Relaxed structures: Nb3Ir on amorphous ZrO2

The learned potential PET-MAD made the oxide and the electrode by melting and quenching. DFT then relaxed the atoms toward forces of 0.1 eV/Å.

A periodic stack of oxide and electrode (Ir18Nb53O84Zr42), relaxed in r2SCAN:
197
Lattice="10.5 0 0 0 10.5 0 0 0 26.0449" pbc="T T T"
Zr 2.255 8.204 0.002
Zr 9.823 0.08 0.441
Zr 2.215 2.832 0.39
Zr 7.592 3.281 0.478
Zr 9.885 5.683 0.542
O 5.717 9.786 0.751
O 3.552 4.301 0.946
O 1.123 6.711 0.906
O 3.716 6.849 0.912
O 5.962 1.873 1.02
O 0.795 1.57 1.257
O 6.287 7.179 1.308
O 8.671 1.642 1.544
O 0.922 4.168 1.481
O 6.126 4.491 1.55
O 8.303 9.338 1.454
O 2.991 9.37 1.557
O 3.324 1.853 1.923
O 8.743 4.385 1.96
Zr 6.907 0.23 2.22
Zr 2.43 5.62 2.2
O 9.251 6.81 2.27
Zr 4.653 8.19 2.263
O 0.259 9.87 2.345
Zr 10.133 2.833 2.597
Zr 4.916 2.985 2.635
Zr 2.024 0.369 2.699
Zr 7.324 6.012 2.833
Zr 9.37 8.617 3.27
O 6.529 1.931 3.413
O 3.027 7.158 3.431
O 5.567 9.645 3.402
O 3.859 4.605 3.554
O 5.485 6.994 3.734
O 1.194 2.07 3.822
O 1.307 4.899 3.887
O 8.187 10.285 3.91
O 7.864 7.567 4.226
O 6.962 4.755 4.284
O 4.174 2.145 4.414
O 9.296 2.53 4.498
O 2.594 10.202 4.475
O 0.277 7.951 4.667
Zr 2.588 3.39 4.862
Zr 7.595 1.527 5.087
Zr 4.074 6.23 5.131
Zr 6.303 8.491 5.17
Zr 0.472 6.009 5.387
Zr 4.132 0.48 5.742
O 6.222 0.043 5.809
O 4.129 8.629 5.83
Zr 1.87 8.824 5.94
O 2.27 6.701 6.099
Zr 0.091 1.959 6.223
O 3.667 4.498 6.205
O 9.18 5.701 6.175
O 5.888 6.551 6.202
O 0.901 3.932 6.274
Zr 7.327 4.917 6.299
O 2.43 1.871 6.351
O 6.964 2.927 6.424
O 0.674 10.442 6.502
O 8.71 0.868 6.771
Nb 7.008 9.971 7.739
Nb 9.54 7.194 7.911
Nb 2.579 3.395 7.955
Nb 2.167 0.579 8.065
Nb 3.981 8.958 8.072
Nb 10.297 4.46 8.157
Nb 6.152 7.24 8.158
Nb 9.87 10.182 8.185
Nb 8.002 2.421 8.254
Nb 2.054 6.266 8.288
Nb 5.125 1.192 8.981
Ir 7.71 5.247 9.014
Ir 1.188 8.482 9.188
Nb 4.791 4.643 9.255
Nb 0.205 2.058 9.501
Nb 8.499 8.14 10.035
Ir 7.929 0.564 10.187
Nb 5.892 9.16 10.157
Nb 3.509 6.924 10.311
Ir 3.282 2.262 10.385
Nb 3.182 10.05 10.557
Nb 6.42 3.115 10.666
Nb 1.759 4.328 10.685
Nb 9.092 3.955 10.878
Nb 0.16 6.572 10.857
Nb 10.447 10.129 11.022
Nb 6.444 6.215 11.137
Nb 5.689 0.935 12.038
Ir 0.735 1.999 12.123
Nb 4.35 4.226 12.111
Ir 1.817 8.339 12.072
Nb 4.624 8.419 12.282
Nb 7.911 9.125 12.447
Nb 8.658 1.695 12.522
Ir 8.568 6.398 12.661
Nb 2.982 0.831 13.014
Nb 10.255 4.278 13.226
Nb 2.467 5.9 13.168
Nb 7.091 4.119 13.316
Nb 0.262 9.885 13.696
Nb 5.789 6.637 13.939
Ir 2.463 3.228 13.957
Ir 5.78 9.858 14.027
Nb 0.152 7.106 14.117
Nb 3.067 8.366 14.561
Ir 4.451 4.564 14.917
Nb 8.279 0.323 14.985
Nb 0.537 1.738 14.991
Nb 5.064 1.876 14.967
Nb 8.133 8.101 15.087
Ir 8.482 2.831 15.228
Ir 8.47 5.593 15.358
Ir 2.787 0.141 15.587
Nb 0.544 4.513 15.652
Ir 2.059 6.51 16.294
Nb 0.345 9.272 16.261
Ir 4.873 6.976 16.378
Nb 6.456 4.155 16.507
Nb 5.788 9.565 16.482
Ir 2.969 2.86 16.573
Ir 9.733 1.325 17.269
Ir 8.412 9.415 17.412
Nb 10.065 6.775 17.482
Nb 2.984 8.49 17.538
Nb 7.159 1.483 17.599
Nb 7.208 6.938 17.567
Nb 4.01 4.905 17.666
Nb 4.291 0.673 17.798
Nb 8.724 4.197 17.821
Nb 1.568 0.817 18.077
Nb 0.991 3.506 18.108
O 2.784 7.819 19.438
O 10.366 6.993 19.503
O 6.987 1.182 19.644
O 4.568 5.164 19.69
O 6.748 7.299 19.664
Zr 6.979 9.416 19.689
O 4.823 10.402 19.716
O 1.74 4.558 19.858
O 8.334 4.472 20.008
O 1.705 0.617 20.09
O 10.275 2.997 20.061
Zr 6.505 5.404 20.331
Zr 3.049 9.549 20.513
Zr 8.371 2.375 20.551
Zr 10.288 5.172 20.551
Zr 3.061 6.12 20.688
Zr 1.643 2.544 20.814
O 8.72 9.343 20.822
Zr 5.32 1.242 21.235
Zr 10.291 8.222 21.239
O 3.631 2.472 21.282
O 6.519 3.072 21.342
O 1.254 6.527 21.696
O 4.063 7.614 21.688
O 6.623 10.287 21.742
O 9.248 6.553 21.89
O 1.537 9.189 21.863
O 4.021 10.26 22.192
O 0.529 4.006 22.263
O 9.006 1.507 22.365
O 3.128 4.796 22.383
O 6.574 5.572 22.376
O 1.589 1.649 22.822
Zr 8.123 10.032 23.048
O 8.503 4.037 23.123
O 9.998 9.25 23.124
O 5.185 1.948 23.279
Zr 3.339 2.918 23.345
Zr 6.483 3.69 23.382
Zr 4.371 8.535 23.444
Zr 1.584 5.626 23.505
O 7.609 8.091 23.57
Zr 1.187 10.264 23.648
Zr 10.073 2.9 23.746
Zr 8.319 6.195 23.682
O 5.866 9.829 24.234
O 4.68 4.237 24.433
O 2.727 7.034 24.364
O 10.312 5.815 24.454
O 2.959 9.544 24.548
O 1.738 3.747 24.607
O 10.496 1.142 24.786
O 7.076 2.208 24.824
O 5.414 7.313 24.856
O 7.023 4.894 25.141
Zr 5.39 0.988 25.24
O 3.469 1.758 25.184
O 8.254 10.18 25.153
O 0.62 9.277 25.598
O 9.447 3.643 25.656
O 8.483 6.93 25.72
Zr 7.067 8.474 25.69
Zr 5.129 5.566 25.937

A periodic stack of oxide and electrode (Ir18Nb53O84Zr42), relaxed in r2SCAN:
197
Lattice="10.5 0 0 0 10.5 0 0 0 26.5578" pbc="T T T"
Zr 6.656 8.557 0.077
Zr 4.144 0.144 0.223
Zr 8.007 1.905 0.331
Zr 3.826 3.536 0.663
O 7.072 0.104 0.856
O 7.575 3.911 0.915
O 1.966 2.917 1.129
O 10.337 5.082 1.121
O 5.988 6.783 1.12
O 4.869 9.008 1.127
O 2.313 0.08 1.229
O 9.908 2.577 1.179
Zr 9.795 7.022 1.178
O 2.345 7.681 1.506
O 4.743 1.727 1.586
O 8.201 8.451 1.583
O 10.486 0.05 1.958
O 4.274 4.95 2.023
Zr 4.098 7.235 2.145
O 7.913 1.78 2.542
Zr 1.053 1.9 2.544
Zr 8.869 4.002 2.537
Zr 8.443 10.185 2.526
O 8.606 6.077 2.768
Zr 1.633 9.16 2.804
O 10.497 7.924 2.902
Zr 5.819 1.367 3.396
O 3.688 8.841 3.438
O 10.495 3.242 3.595
O 2.748 2.972 3.695
O 5.861 3.308 3.848
O 6.811 10.058 3.757
O 3.183 6.237 3.922
O 1.588 0.536 4.021
Zr 4.156 4.469 4.066
Zr 9.056 7.287 4.334
O 9.227 9.584 4.542
O 8.299 4.151 4.586
O 4.286 0.886 4.651
O 1.54 8.632 4.904
O 10.309 6.081 5.202
O 5.568 5.437 5.303
Zr 3.77 9.475 5.347
O 6.935 1.494 5.453
Zr 2.654 2.113 5.518
Zr 1.857 6.572 5.519
Zr 10.143 3.815 5.58
O 7.649 7.741 5.72
O 1.686 4.378 5.821
Zr 7.488 10.072 5.836
Zr 6.775 3.541 5.851
Zr 0.453 10.249 5.858
O 0.48 1.87 6.033
O 4.244 3.318 6.042
O 3.662 7.541 6.167
O 5.614 9.216 6.165
O 2.53 0.227 6.474
Zr 5.782 7.06 6.49
O 8.746 3.067 6.883
O 9.225 10.376 7.049
O 7.232 5.085 7.334
Nb 3.929 4.157 7.911
Nb 1.37 4.654 7.959
Nb 10.053 1.86 8.204
Nb 2.328 7.689 8.18
Nb 8.93 4.492 8.447
Nb 2.331 0.103 8.513
Nb 10.415 9.24 8.722
Ir 6.515 1.405 8.87
Ir 4.656 6.885 8.901
Nb 6.199 4.862 9.111
Ir 2.096 2.553 9.42
Nb 4.853 9.701 9.426
Nb 7.816 7.661 9.493
Nb 0.259 6.573 9.7
Nb 8.204 10.336 10.032
Nb 4.664 2.495 10.075
Nb 2.908 5.334 10.369
Nb 0.112 3.868 10.636
Nb 7.871 2.715 10.704
Nb 0.449 0.828 10.822
Nb 2.323 8.422 10.806
Ir 3.243 0.576 11.094
Nb 5.553 7.284 11.146
Nb 8.257 5.828 11.176
Nb 6.125 0.237 11.615
Nb 10.097 8.638 11.609
Nb 5.603 4.254 12.056
Nb 2.566 3.252 12.289
Ir 7.535 8.675 12.367
Nb 0.852 5.817 12.603
Nb 8.741 0.844 12.809
Ir 3.778 6.041 12.81
Ir 0.07 2.711 12.967
Nb 4.401 8.906 12.985
Nb 1.467 0.143 13.346
Nb 8.336 4.183 13.316
Ir 1.856 8.107 13.379
Nb 4.24 1.343 13.469
Ir 6.608 2.268 13.587
Ir 9.173 6.726 13.614
Nb 6.429 6.589 13.801
Nb 9.612 9.258 14.332
Nb 4.587 4.216 14.784
Ir 2.192 5.343 14.926
Nb 2.044 2.423 15.038
Ir 4.055 7.312 15.225
Nb 10.159 4.318 15.314
Nb 6.634 9.234 15.283
Nb 8.886 1.667 15.36
Nb 3.404 9.907 15.487
Ir 7.112 3.984 15.733
Nb 0.926 7.72 15.724
Nb 5.272 1.565 16.148
Nb 8.69 6.861 16.056
Ir 0.942 0.394 16.2
Nb 5.988 6.408 16.605
Ir 3.097 3.717 16.951
Nb 9.34 9.663 17.039
Ir 0.643 5.364 17.345
Ir 7.134 0.277 17.546
Nb 0.617 2.643 17.593
Nb 3.031 6.533 17.669
Nb 4.886 9.108 17.73
Nb 8.192 2.617 17.83
Ir 1.865 8.886 17.822
Nb 3.17 0.874 17.949
Nb 5.478 3.793 17.854
Nb 8.271 5.316 18.146
Nb 10.36 7.478 18.544
Nb 7.437 8.15 18.537
Nb 5.699 6.193 19.29
O 3.958 10.091 19.613
O 0.913 3.064 19.656
O 2.947 5.999 19.735
O 8.477 2.347 19.908
O 5.258 4.094 19.914
Zr 1.035 5.154 20.165
Zr 7.842 0.326 20.287
O 7.82 8.825 20.415
O 10.426 6.839 20.455
Zr 3.663 7.973 20.494
O 9.982 0.334 20.668
O 6.183 1.441 20.836
Zr 7.046 3.605 20.816
O 3.29 2.375 21.057
Zr 10.184 2.439 21.096
Zr 4.353 0.725 21.321
O 4.897 6.411 21.332
Zr 8.575 7.169 21.392
Zr 3.836 4.261 21.465
O 10.181 4.399 21.612
O 7.6 5.352 21.834
O 2.1 8.442 21.764
O 2.146 5.223 22.038
Zr 0.604 9.93 22.072
O 4.682 9.208 22.227
O 9.718 8.588 22.424
O 8.447 2.744 22.517
O 5.573 3.99 22.508
O 2.549 0.154 22.679
O 7.873 0.216 22.704
O 6.94 7.854 22.669
O 0.402 1.606 22.814
Zr 5.989 6.215 23.229
O 4.876 1.231 23.298
O 9.153 6.484 23.424
Zr 9.067 4.492 23.503
Zr 6.413 9.647 23.533
O 3.313 3.57 23.588
Zr 3.061 8.673 23.692
O 3.946 6.784 23.77
Zr 9.097 1.226 24.043
Zr 2.631 1.677 24.025
Zr 2.254 5.541 24.106
O 1.48 7.493 24.237
O 0.073 10.028 24.189
Zr 5.574 2.909 24.308
O 7.131 4.686 24.372
O 0.402 4.804 24.477
Zr 9.66 8.067 24.513
O 7.907 9.095 24.924
O 7.058 1.738 25.015
O 9.266 3.07 25.134
O 6.134 7.036 25.119
O 5.277 9.66 25.227
O 2.659 10.085 25.252
O 1.202 1.831 25.423
O 4.03 1.96 25.627
O 5.206 4.229 25.888
O 9.344 0.64 26.043
O 2.477 4.662 25.98
O 8.544 6.688 26.15
Zr 0.541 3.707 26.279
Zr 6.809 5.488 26.344
Zr 0.741 10.396 26.288
O 0.082 8.454 26.415

A periodic stack of oxide and electrode (Ir18Nb53O84Zr42), relaxed in r2SCAN:
197
Lattice="10.5 0 0 0 10.5 0 0 0 26.3801" pbc="T T T"
O 4.64 0.079 0.105
Zr 2.246 5.927 0.129
Zr 8.337 9.599 0.056
Zr 8.177 2.767 0.187
Zr 6.506 6.584 0.159
O 0.916 1.205 0.438
Zr 2.413 2.627 0.67
O 4.561 7.031 0.735
O 6.279 1.987 0.793
O 8.687 0.927 0.922
O 6.778 4.676 1.002
O 2.331 7.82 1.22
O 8.209 6.983 1.331
O 6.745 9.362 1.361
O 2.811 4.55 1.731
Zr 5.237 3.66 1.823
O 0.5 6.097 1.772
O 9.561 9.286 1.813
O 3.875 1.761 1.982
O 8.958 3.116 2.131
Zr 9.143 5.25 2.05
Zr 5.749 0.519 2.225
Zr 10.283 0.916 2.202
O 1.41 2.307 2.582
Zr 0.672 8.038 2.596
O 4.113 9.583 2.566
Zr 4.061 7.632 2.843
O 1.285 10.092 2.837
O 6.122 7.215 2.929
Zr 7.787 8.491 2.996
O 6.075 2.414 3.229
O 7.316 0.002 3.492
Zr 2.846 0.783 3.59
Zr 1.834 4.173 3.572
O 4.918 4.666 3.575
O 7.803 4.956 3.719
O 10.366 4.441 3.807
O 2.199 7.572 3.849
O 9.565 7.567 3.831
O 9.862 1.461 4.115
O 3.064 2.718 4.431
Zr 8.81 3.196 4.38
O 4.687 0.663 4.633
Zr 6.211 5.985 4.69
O 4.483 7.165 4.862
Zr 5.038 2.857 4.996
O 7.328 8.505 5.019
O 2.296 5.103 5.195
O 2.125 0.286 5.476
Zr 7.354 0.054 5.617
O 7.309 2.217 5.571
O 9.43 9.97 5.687
Zr 2.686 6.862 5.883
Zr 9.14 7.85 5.984
O 5.551 4.562 6.059
O 7.682 6.305 6.112
Zr 0.295 0.982 6.153
O 9.928 2.873 6.276
O 0.783 7.631 6.379
Zr 3.822 0.036 6.806
O 4.425 2.189 6.959
O 5.886 10.376 6.979
O 3.318 8.498 7.185
Nb 8.142 2.792 7.69
Nb 7.884 5.507 7.885
Nb 0.08 6.249 7.914
Ir 9.29 10.035 7.852
Nb 0.396 3.698 8.078
Nb 5.446 4.202 8.099
Nb 1.386 8.794 8.196
Ir 2.741 5.031 8.365
Nb 3.274 2.453 8.645
Nb 6.477 0.867 8.675
Ir 1.223 0.934 8.792
Nb 4.027 7.397 8.95
Nb 8.974 7.666 9.386
Ir 3.786 0.005 9.681
Nb 9.497 1.719 9.838
Nb 1.345 6.244 10.145
Ir 6.56 6.136 10.229
Nb 5.76 9.002 10.171
Ir 8.115 10.033 10.179
Nb 9.441 4.761 10.274
Nb 7.015 3.435 10.35
Nb 0.262 9.437 10.528
Nb 4.13 4.959 10.572
Nb 1.516 3.415 10.854
Nb 4.537 2.122 11.152
Nb 2.84 8.412 11.18
Nb 1.966 0.929 11.613
Nb 7.106 0.986 11.976
Nb 0.008 7.258 12.291
Nb 7.718 8.473 12.254
Nb 8.113 5.765 12.438
Nb 5.224 7.269 12.393
Ir 4.662 10.117 12.415
Nb 9.006 3.06 12.541
Nb 9.636 10.441 12.777
Nb 5.665 4.494 12.89
Ir 0.485 4.733 12.911
Nb 2.749 6.074 12.881
Ir 3.095 3.423 13.088
Nb 1.579 9.299 13.502
Ir 5.596 2.018 13.801
Ir 0.715 1.83 14.006
Nb 3.284 0.861 14.54
Ir 9.339 7.98 14.462
Ir 8.352 1.549 14.564
Nb 6.499 9.969 14.558
Nb 6.926 6.88 14.711
Nb 4.028 8.525 14.775
Nb 9.484 5.281 15.042
Ir 7.117 4.221 15.062
Nb 4.221 5.917 15.167
Nb 1.62 3.981 15.317
Nb 1.439 7.107 15.387
Nb 10.22 10.255 15.534
Nb 4.292 3.334 15.725
Nb 6.564 1.904 16.463
Nb 9.825 2.535 16.492
Ir 2.148 9.477 16.584
Ir 6.175 8.309 16.684
Nb 2.17 1.815 17.042
Nb 8.927 7.689 16.986
Nb 4.586 10.474 17.137
Nb 7.885 10.269 17.321
Ir 0.063 5.373 17.397
Nb 5.874 5.605 17.397
Nb 3.805 7.544 17.694
Nb 8.119 4.181 17.764
Nb 2.614 5.009 17.813
Ir 4.791 3.22 18.111
Nb 0.425 0.035 18.177
Nb 0.961 7.595 18.283
O 8.287 0.278 19.293
O 5.297 6.716 19.318
Zr 6.649 1.671 19.458
O 8.047 3.204 19.545
O 2.83 5.114 19.971
Zr 5.63 8.642 20.204
Zr 4.834 4.943 20.284
O 1.217 7.405 20.259
O 0.48 10.421 20.323
O 5.15 2.89 20.457
O 7.697 8.34 20.538
O 5.645 0.176 20.62
O 0.307 3.406 20.811
Zr 1.031 5.347 20.885
Zr 9.017 9.991 21.042
O 9.481 5.644 21.072
O 2.889 0.42 21.285
Zr 8.786 3.665 21.331
O 3.908 8.275 21.325
Zr 1.938 9.064 21.344
Zr 1.13 1.663 21.633
O 7.002 5.189 21.585
Zr 4.473 1.547 21.871
O 9.405 1.503 21.888
O 2.82 2.859 21.936
Zr 8.205 6.942 21.967
O 9.894 8.387 22.035
O 7.008 2.521 22.184
O 4.469 5.247 22.383
O 6.151 7.736 22.561
O 7.785 10.113 22.719
O 0.98 10.278 22.937
O 1.209 5.018 22.955
O 2.055 7.758 22.964
Zr 4.01 7.055 23.153
O 8.714 4.065 23.385
Zr 6.305 4.298 23.357
O 0.972 2.423 23.537
O 5.078 0.465 23.554
Zr 8.101 1.505 23.589
O 4.663 3.006 23.622
Zr 2.679 3.742 23.836
O 9.268 6.706 23.781
Zr 6.277 9.302 23.918
Zr 0.304 8.213 23.993
Zr 10.155 4.979 24.542
O 4.511 8.365 24.622
O 6.297 5.694 24.749
O 3.247 5.773 24.733
Zr 0.869 0.798 24.815
O 6.902 2.846 24.834
O 9.445 1.955 25.042
O 9.845 9.669 25.041
O 7.15 0.31 25.143
O 2.822 1.777 25.123
Zr 5.119 1.726 25.334
O 1.92 9.437 25.282
O 0.719 6.688 25.372
O 7.231 8.187 25.36
O 1.459 4.099 25.718
O 4.269 3.395 26.327
O 9.224 4.596 26.327
Zr 3.519 9.001 26.284

A periodic stack of oxide and electrode (Ir18Nb53O84Zr42), relaxed in r2SCAN:
197
Lattice="10.5 0 0 0 10.5 0 0 0 26.4215" pbc="T T T"
O 4.152 2.497 0.06
Zr 6.511 5.65 0.307
Zr 3.198 7.368 0.443
Zr 9.428 4.116 0.485
Zr 8.315 9.208 0.498
O 2.146 0.471 0.574
O 4.453 9.061 0.613
O 8.112 2.382 0.707
O 0.675 2.804 0.698
O 1.475 8.287 1.041
O 10.017 0.006 1.197
Zr 6.08 2.252 1.181
O 4.716 6.21 1.166
O 0.279 5.268 1.26
O 6.852 7.924 1.338
O 2.74 4.076 1.676
O 9.392 7.922 1.676
O 5.853 4.15 1.761
O 7.991 5.421 1.827
O 7.416 10.388 1.857
O 4.792 0.874 1.989
Zr 1.491 9.938 2.306
Zr 0.628 6.829 2.435
Zr 5.553 9.379 2.404
Zr 9.024 1.305 2.577
O 2.863 6.93 2.61
O 9.44 3.334 2.651
Zr 1.148 3.336 2.842
Zr 3.999 5.096 2.868
O 0.749 1.201 3.076
Zr 7.938 7.29 3.104
O 7.055 2.116 3.183
O 3.42 9.614 3.268
Zr 7.392 4.189 3.461
O 1.379 5.189 3.68
O 5.805 7.878 3.75
O 1.057 8.567 3.782
O 3.231 2.994 3.858
O 9.794 6.648 3.954
O 5.477 4.347 4.12
Zr 3.912 1.091 4.224
O 5.823 10.421 4.309
O 8.239 8.73 4.475
O 9.02 0.99 4.574
O 7.497 5.869 4.557
Zr 2.941 7.766 4.652
O 0.49 3.089 4.846
O 3.693 5.9 4.81
Zr 7.136 1.484 5.268
O 2.396 0.674 5.353
O 7.686 3.445 5.474
O 5.099 2.045 5.606
Zr 6.298 8.755 5.647
Zr 0.473 1.162 5.698
Zr 0.857 4.881 5.67
Zr 9.793 7.893 5.654
Zr 4.407 3.971 5.799
O 1.434 7.076 5.994
O 4.244 8.524 6.105
O 0.001 9.681 6.242
O 2.538 4.095 6.464
O 9.697 5.694 6.523
O 7.797 7.517 6.616
O 6.975 10.457 6.598
Zr 7.688 5.241 6.655
O 5.682 5.034 6.946
Ir 0.102 2.221 8.1
Nb 1.598 7.091 8.148
Nb 3.948 8.721 8.23
Nb 0.091 9.499 8.293
Nb 2.157 3.952 8.412
Nb 8.114 8.243 8.519
Nb 6.32 10.496 8.525
Nb 10.224 5.234 8.594
Ir 4.419 2.131 8.712
Nb 5.428 4.589 8.933
Nb 2.103 0.762 9.294
Ir 8.342 3.247 9.35
Nb 8.886 0.618 9.457
Ir 7.646 5.878 9.548
Ir 3.665 6.19 9.654
Nb 5.847 7.587 10.197
Ir 2.122 8.78 10.222
Ir 4.49 10.25 10.381
Nb 6.251 1.856 10.556
Nb 0.573 2.707 10.574
Nb 9.769 7.729 10.603
Nb 3.425 3.076 10.902
Nb 1.536 5.677 10.986
Nb 9.264 4.754 11.221
Nb 7.328 9.801 11.517
Nb 10.357 0.007 11.696
Nb 6.532 4.186 11.72
Ir 8.668 2.101 11.973
Nb 4.324 8.234 12.236
Nb 2.452 0.635 12.37
Nb 4.343 5.441 12.407
Nb 7.228 6.757 12.531
Nb 1.33 8.203 12.589
Ir 5.071 0.325 12.935
Nb 1.225 3.533 12.947
Nb 10.227 6.237 13.304
Ir 8.989 8.687 13.344
Nb 4.149 2.657 13.666
Nb 8.807 4.208 13.837
Nb 6.997 1.931 13.933
Nb 2.479 6.222 14.028
Ir 6.185 4.533 14.356
Nb 6.564 9.265 14.373
Ir 0.734 9.883 14.414
Nb 9.811 1.5 14.527
Nb 3.338 9.194 14.692
Ir 5.117 7.042 14.83
Ir 2.128 1.624 15.105
Nb 7.83 6.686 15.278
Nb 0.917 3.965 15.428
Nb 3.823 4.533 15.721
Nb 4.626 0.696 15.903
Nb 0.063 6.97 15.897
Nb 9.234 9.282 16.107
Nb 8.744 3.943 16.448
Nb 7.682 0.897 16.466
Ir 5.811 2.849 16.516
Ir 2.608 7.277 16.465
Ir 6.292 5.432 17.029
Nb 6.394 8.53 17.112
Nb 1.541 10.338 17.068
Nb 10.186 1.813 17.449
Nb 2.841 2.557 17.563
Nb 1.239 4.867 17.809
Nb 3.763 9.126 17.789
Nb 4.088 6.005 17.932
Nb 8.458 6.745 18.137
Ir 5.833 0.584 18.212
Nb 0.421 8.02 18.285
Nb 7.457 3.4 18.546
Nb 8.253 9.761 18.715
O 3.144 2.379 19.646
O 9.193 8.079 19.707
O 0.998 4.615 19.836
O 7.964 5.256 19.806
O 3.793 9.156 19.891
O 3.927 5.675 19.979
Zr 2.813 0.448 20.109
O 1.495 7.609 20.104
O 7.436 0.17 20.56
O 8.072 2.742 20.6
Zr 2.839 4.086 20.57
Zr 9.633 4.308 20.649
O 5.605 7.417 20.602
Zr 6.122 5.529 20.679
Zr 9.367 1.046 20.757
Zr 5.751 9.446 20.79
Zr 3.367 7.436 21.042
O 4.807 0.78 21.197
Zr 10.442 7.983 21.407
O 0.212 2.453 21.454
O 5.146 3.843 21.469
Zr 6.356 2.028 21.568
O 9.836 6.098 21.61
O 1.923 10.334 21.758
O 9.705 9.867 21.901
O 1.954 4.353 22.387
O 4.221 8.761 22.377
O 6.991 5.632 22.626
O 4.096 6.1 22.632
O 1.762 7.61 22.639
O 9.117 3.985 22.734
O 6.697 9.001 22.661
O 7.901 1.104 22.992
Zr 0.456 3.289 23.35
O 9.408 7.818 23.43
O 6.119 2.714 23.469
Zr 2.441 9.463 23.487
Zr 8.418 9.621 23.548
Zr 8.931 5.84 23.613
Zr 5.418 4.639 23.702
Zr 2.393 5.956 23.908
Zr 5.383 8.331 24.146
O 0.417 5.193 24.222
O 3.601 4.293 24.455
O 4.152 10.177 24.464
O 0.954 10.128 24.592
O 1.644 2.305 24.736
Zr 7.546 2.061 24.844
O 3.264 7.8 24.765
O 9.578 2.732 25.043
O 5.681 6.435 24.955
O 7.176 8.771 25.147
O 8.87 0.175 25.318
O 6.475 3.905 25.594
O 8.492 5.547 25.624
Zr 0.308 1.024 25.866
O 6.167 1.01 25.919
O 2.35 5.739 25.986
Zr 2.552 3.624 26.148
Zr 4.042 0.473 26.288
